Relaxed structures from a DFT study of these cases:
- tricarbonyl(trimethylenemethane)ruthenium adsorbed on a full inhibitor layer of aniline (bound by aniline → C6H6N* + H*; 2.7 per nm²) on bare NiSi(010), in the setting Pnma, whose b is the shortest axis
- the reaction Ru(tmm)(CO)3 → Ru(tmm)(CO)2* + CO* (Ru(tmm)(CO)3 = tricarbonyl(trimethylenemethane)ruthenium) at a full inhibitor layer of aniline (bound by aniline → C6H6N* + H*; 2.7 per nm²) on bare NiSi(010), in the setting Pnma, whose b is the shortest axis
- tricarbonyl(trimethylenemethane)ruthenium adsorbed on a full inhibitor layer of aniline (bound by aniline → C6H6N* + H*; 2.7 per nm²), less one molecule per cell, on bare NiSi(010), in the setting Pnma, whose b is the shortest axis
- the reaction Ru(tmm)(CO)3 → Ru(tmm)(CO)2* + CO* (Ru(tmm)(CO)3 = tricarbonyl(trimethylenemethane)ruthenium) at a full inhibitor layer of aniline (bound by aniline → C6H6N* + H*; 2.7 per nm²), less one molecule per cell, on bare NiSi(010), in the setting Pnma, whose b is the shortest axis

They can include metastable forms and reference structures, such as a clean host or a free molecule. Learned potentials proposed many of the starting structures, and made any amorphous part.

A slab (C19H20N2Ni40O3RuSi40), relaxed in r2SCAN+rVV10 with the first 32 atoms held:
125
Lattice="10.1792 0 0 0 11.0949 0 0 0 25" pbc="T T F"
Si 4.181 0.468 6
Si 9.271 0.468 6
Si 1.636 2.305 6
Si 6.726 2.305 6
Ni 5.048 3.819 6
Ni 10.138 3.819 6
Ni 2.503 4.502 6
Ni 7.593 4.502 6
Si 4.181 6.016 6
Si 9.271 6.016 6
Si 1.636 7.853 6
Si 6.726 7.853 6
Ni 5.048 9.367 6
Ni 10.138 9.367 6
Ni 2.503 10.049 6
Ni 7.593 10.049 6
Ni 2.586 1.045 7.674
Ni 7.676 1.045 7.674
Ni 0.041 1.728 7.674
Ni 5.131 1.728 7.674
Si 3.453 3.242 7.674
Si 8.543 3.242 7.674
Si 0.908 5.079 7.674
Si 5.998 5.079 7.674
Ni 2.586 6.593 7.674
Ni 7.676 6.593 7.674
Ni 0.041 7.276 7.674
Ni 5.131 7.276 7.674
Si 3.453 8.79 7.674
Si 8.543 8.79 7.674
Si 0.908 10.626 7.674
Si 5.998 10.626 7.674
Si 4.201 0.437 9.311
Si 9.261 0.406 9.301
Si 6.691 2.317 9.323
Si 1.63 2.361 9.285
Ni 5.032 3.834 9.327
Ni 10.126 3.837 9.345
Si 4.219 6.022 9.345
Si 1.655 7.866 9.329
Ni 5.03 9.339 9.319
Ni 10.13 9.33 9.313
Ni 2.51 4.521 9.352
Ni 7.568 4.518 9.37
Si 9.236 6.037 9.352
Si 6.729 7.816 9.378
Ni 2.502 10.021 9.376
Ni 7.562 10.017 9.389
Ni 2.567 1.017 10.845
Ni 7.663 1.034 10.941
Ni 0.064 1.678 10.915
Si 8.565 3.161 10.925
Ni 5.117 1.716 11.031
Si 3.476 3.185 10.989
Si 0.92 5.169 10.992
Ni 2.639 6.621 10.958
Ni 0.064 7.264 11.015
Si 8.558 8.728 11.032
Si 0.865 10.594 11.003
Si 5.893 10.653 11
Si 5.963 5.102 11.076
Ni 7.678 6.621 11.149
Ni 5.148 7.28 11.069
Si 3.531 8.836 11.147
Ni 10.134 3.79 12.363
Ni 2.456 4.443 12.416
Ni 7.622 4.444 12.417
Ni 7.547 10.104 12.378
Si 6.83 2.347 12.548
Si 9.326 0.406 12.586
Si 1.673 2.306 12.602
Si 4.126 5.924 12.63
Si 1.65 7.905 12.572
Ni 10.069 9.339 12.598
Ni 2.4 10.089 12.64
Ni 5.046 3.757 12.706
Si 9.342 5.943 12.723
Si 6.628 7.988 12.72
Ni 4.989 9.641 12.732
Si 3.931 0.67 12.754
H 1.899 7.265 13.884
H 4.177 6.489 14.008
C 10.145 1.2 14.206
H 8.53 8.872 14.402
Ru 2.131 0.9 14.518
C 5.173 3.644 14.461
N 9.543 8.79 14.528
H 7.3 5.524 14.581
C 9.714 6.327 14.556
C 6.495 7.513 14.561
C 2.191 10.025 14.573
N 5.296 9.635 14.74
H 5.926 10.43 14.843
H 9.754 4.205 14.886
O 9.454 1.823 14.977
H 9.821 9.572 15.117
C 6.877 6.323 15.183
C 9.812 7.558 15.218
H 4.436 9.895 15.213
C 9.877 5.181 15.349
H 2.953 3.499 15.401
C 5.85 8.457 15.369
O 2.314 9.158 15.367
O 5.376 3.652 15.592
C 2.187 2.789 15.669
H 1.189 3.184 15.774
H 4.629 1.544 15.917
C 3.745 0.97 16.142
C 2.511 1.626 16.435
C 6.697 6.11 16.543
H 3.906 0.022 16.645
C 10.111 7.633 16.574
C 1.423 0.744 16.669
C 10.146 5.245 16.708
C 5.658 8.263 16.729
H 0.429 1.153 16.789
H 7.007 5.172 16.982
H 0.017 8.608 17.042
H 1.627 10.866 17.101
H 0.069 4.333 17.283
C 0.102 6.482 17.325
C 6.1 7.088 17.324
H 5.144 9.018 17.313
H 0.322 6.552 18.383
H 5.951 6.928 18.386
